Relaxed structures: R-3 Ba2BiSbO6(10-11) on P63mc AlN(10-10)

2 cells of Ba2BiSbO6(10-11) on 4 of AlN(10-10), with [1-10-1] along [1-21-3]; the film is strained by +2.3% and −4.3% in the plane and +1.1% along its normal. The learned potential PET-MAD placed the film on the substrate, for up to three pairs of terminations. DFT then relaxed up to 6 Å on each side of the interface, with the rest of the substrate held and the rest of the film rigid, and the same atoms of each slab alone.

The interface (56 Al, 16 Ba, 8 Bi, 56 N, 48 O and 8 Sb atoms), relaxed in r2SCAN+rVV10:
192
Lattice="3.1016 4.9718 0 -9.3047 4.9718 0 0 0 51.2" pbc="T T F"
N -3.103 3.088 6.75
N -0.002 3.088 6.75
N -6.205 8.06 6.75
N -3.103 8.06 6.75
Al -6.206 4.838 6.947
Al -3.104 4.838 6.947
Al -0.003 4.838 6.947
Al -6.206 9.81 6.947
Al -4.653 2.504 7.516
Al -1.552 2.504 7.516
Al 1.55 2.504 7.516
Al -4.653 7.476 7.516
N -7.756 5.576 7.58
N -4.655 5.576 7.58
N -1.553 5.576 7.58
N 1.548 5.576 7.58
N -4.654 3.065 9.39
N -1.552 3.065 9.39
N 1.55 3.065 9.39
Al -7.755 4.949 9.426
Al -4.654 4.949 9.426
Al -1.552 4.949 9.426
Al 1.55 4.949 9.426
N -4.654 8.037 9.39
N -0.002 0.586 10.276
Al -3.103 2.49 10.272
Al -0.001 2.489 10.272
N -6.205 5.558 10.276
N -3.103 5.558 10.276
N -0.002 5.558 10.276
Al -6.204 7.461 10.272
Al -3.103 7.461 10.272
N -3.102 3.066 12.07
N 0 3.066 12.07
Al -6.203 4.963 12.07
Al -3.102 4.963 12.07
Al 0 4.963 12.07
N -6.203 8.038 12.07
N -3.102 8.038 12.07
Al -6.203 9.935 12.07
Al -1.551 2.477 12.966
N -7.754 5.552 12.966
N -4.652 5.552 12.966
N -1.551 5.552 12.966
N 1.551 5.552 12.966
Al -7.754 7.449 12.966
Al -4.652 7.449 12.966
Al -1.551 7.449 12.966
N -4.652 3.066 14.757
N -1.551 3.066 14.757
N 1.551 3.066 14.757
Al -7.754 4.963 14.757
Al -4.652 4.963 14.757
Al -1.551 4.963 14.757
Al 1.551 4.963 14.757
N -4.652 8.038 14.757
N 0 0.58 15.652
Al -3.102 2.477 15.652
Al 0 2.478 15.652
N -6.203 5.552 15.652
N -3.102 5.552 15.652
N 0 5.552 15.652
Al -6.203 7.449 15.652
Al -3.102 7.449 15.652
N -3.102 3.066 17.443
N 0 3.066 17.443
Al -6.203 4.963 17.443
Al -3.102 4.963 17.443
Al 0 4.963 17.443
N -6.203 8.038 17.443
N -3.102 8.038 17.443
Al -6.203 9.935 17.443
Al -1.551 2.477 18.338
N -7.754 5.552 18.338
N -4.652 5.552 18.338
N -1.551 5.552 18.338
N 1.551 5.552 18.338
Al -7.754 7.449 18.338
Al -4.652 7.449 18.338
Al -1.551 7.449 18.338
N -4.648 3.076 20.142
N -1.526 3.061 20.133
Al 1.572 4.942 20.14
Al -7.762 4.985 20.149
Al -4.674 4.979 20.109
Al -1.537 4.952 20.095
N -4.681 8.053 20.141
N 1.558 3.046 20.161
N -3.101 5.587 20.926
Al -3.066 2.447 20.968
N -0.011 5.544 20.974
N -6.188 5.56 21.028
Al -3.142 7.486 20.988
N 0.001 0.542 21.052
Al 0.019 2.425 21.064
Al -6.207 7.468 21.132
Al -3.108 4.994 22.647
N -3.081 3.075 22.8
N 0.006 3.054 22.849
Al 0.022 4.919 22.757
Al -6.228 5.011 22.835
N -3.127 8.055 22.837
N -6.183 8.024 23.001
Al -6.19 9.934 22.954
Al -1.572 7.274 23.311
N -1.586 5.51 23.605
N 1.494 5.546 23.602
Al -1.48 2.372 23.716
N -7.722 5.599 23.689
N -4.606 5.55 23.667
Al 1.497 2.475 23.867
Al -4.61 7.435 23.896
Bi -3.467 4.306 25.275
O -1.536 2.815 25.522
O 1.203 2.809 25.715
O -4.407 7.671 25.686
Ba 0.144 5.392 25.95
Ba -6.808 5.432 26.172
O -0.224 0.411 26.438
O -4.949 3.371 26.624
O -2.575 5.594 26.631
Sb -0.246 2.193 27.073
Sb -3.333 7.251 27.355
O -0.338 3.895 28.021
O -4.848 6.253 28.163
O -1.847 1.651 28.302
O -7.063 3.824 28.384
Ba -6.586 8.861 28.448
O -8.175 6.642 28.505
Ba -3.261 3.979 28.714
O -2.061 6.799 28.882
Bi -6.508 5.591 29.737
Bi -0.255 5.648 29.695
O -4.655 4.651 30.837
O 1.548 4.651 30.837
Ba -0.307 2.271 31.011
Ba -3.408 7.242 31.011
O -3.063 2.369 31.147
O -6.164 7.34 31.147
O -8.046 4.846 31.345
O -1.843 4.846 31.345
Sb -3.404 3.959 32.25
Sb -6.505 8.931 32.25
O -4.965 3.072 33.156
O 1.239 3.072 33.156
O -0.642 0.576 33.355
O -3.743 5.548 33.355
Ba -6.503 5.646 33.491
Ba -0.3 5.646 33.491
O -2.156 3.266 33.665
O -5.257 8.238 33.665
Bi -0.303 2.321 34.749
Bi -3.405 7.293 34.749
O -7.757 6.347 35.835
O -1.554 6.347 35.835
Ba -3.408 3.966 36.008
Ba -6.51 8.938 36.008
O -6.164 4.064 36.144
O 0.039 4.064 36.144
O -1.843 1.57 36.343
O -4.944 6.542 36.343
Sb -6.505 5.655 37.248
Sb -0.302 5.655 37.248
O -8.066 4.768 38.154
O -1.863 4.768 38.154
O -3.743 2.272 38.353
O -6.845 7.244 38.353
Ba -0.3 2.37 38.489
Ba -3.401 7.342 38.489
O -5.257 4.961 38.663
O 0.946 4.961 38.663
Bi -3.424 4.027 39.752
Bi -6.487 9.013 39.766
O -1.551 2.986 40.827
O -4.625 8.071 40.795
Ba -0.35 5.646 40.881
Ba -6.52 5.791 41.147
O 0.061 0.796 41.182
O -4.856 3.142 41.273
O -3.083 5.727 41.268
O 1.228 3.361 41.471
Sb -3.376 7.421 42.239
Sb -0.34 2.406 42.298
O -2.085 1.398 43.085
O -6.568 4.13 43.178
O -4.882 6.648 43.188
O -1.02 4.092 43.258
Ba -3.888 4.323 43.5
Ba -6.134 9.061 43.468
O 0.707 1.708 43.724
O -1.972 6.745 43.779
Bi -0.359 5.646 44.448

The strained slab of R-3 Ba2BiSbO6(10-11) alone (16 Ba, 8 Bi, 48 O and 8 Sb atoms), relaxed in r2SCAN+rVV10:
80
Lattice="3.1016 4.9718 0 -9.3047 4.9718 0 0 0 33.6" pbc="T T F"
Bi -3.327 3.99 7.117
O -1.728 2.879 7.788
O -4.393 7.897 7.832
Ba 0.188 5.309 8.064
Ba -6.851 5.538 8.108
O -2.664 5.538 8.299
O -0.22 0.526 8.38
O 1.183 2.981 8.365
O -4.71 3.273 8.465
Sb -0.309 2.201 9.323
Sb -3.349 7.219 9.264
O -4.905 6.263 10.107
O -1.916 1.492 10.309
O -0.591 3.888 10.303
O -6.851 3.859 10.375
Ba -6.478 8.811 10.416
Ba -3.333 3.973 10.669
O -2.125 6.643 10.723
O 0.958 1.545 10.75
Bi -6.51 5.579 11.796
Bi -0.262 5.596 11.806
O -4.643 4.656 12.887
O 1.561 4.656 12.887
Ba -0.294 2.275 13.06
Ba -3.395 7.247 13.06
O -3.05 2.373 13.196
O -6.151 7.345 13.196
O -8.033 4.851 13.395
O -1.83 4.851 13.395
Sb -3.391 3.964 14.3
Sb -6.492 8.935 14.3
O -4.952 3.077 15.206
O 1.251 3.077 15.206
O -0.629 0.581 15.405
O -3.73 5.552 15.405
Ba -6.49 5.651 15.541
Ba -0.287 5.651 15.541
O -2.143 3.27 15.714
O -5.244 8.242 15.714
Bi -0.29 2.326 16.799
Bi -3.392 7.298 16.799
O -7.744 6.351 17.885
O -1.541 6.351 17.885
Ba -3.396 3.971 18.058
Ba -6.497 8.942 18.058
O -6.151 4.068 18.194
O 0.052 4.068 18.194
O -1.83 1.574 18.393
O -4.931 6.546 18.393
Sb -6.492 5.659 19.298
Sb -0.289 5.659 19.298
O -8.053 4.772 20.204
O -1.85 4.772 20.204
O -3.73 2.276 20.403
O -6.832 7.248 20.403
Ba -0.287 2.375 20.539
Ba -3.389 7.346 20.539
O -5.244 4.966 20.712
O 0.959 4.966 20.712
Bi -3.411 4.032 21.802
Bi -6.475 9.017 21.816
O -4.612 8.075 22.845
O -1.539 2.99 22.877
Ba -0.337 5.651 22.931
O 0.074 0.8 23.232
Ba -6.507 5.795 23.197
O -4.843 3.146 23.322
O -3.07 5.731 23.318
O 1.241 3.366 23.52
Sb -0.328 2.41 24.348
Sb -3.363 7.425 24.289
O -2.072 1.403 25.135
O -6.555 4.134 25.228
O -4.869 6.653 25.238
O -1.007 4.096 25.308
Ba -6.121 9.065 25.518
Ba -3.875 4.328 25.55
O 0.72 1.713 25.773
O -1.959 6.749 25.829
Bi -0.346 5.651 26.498
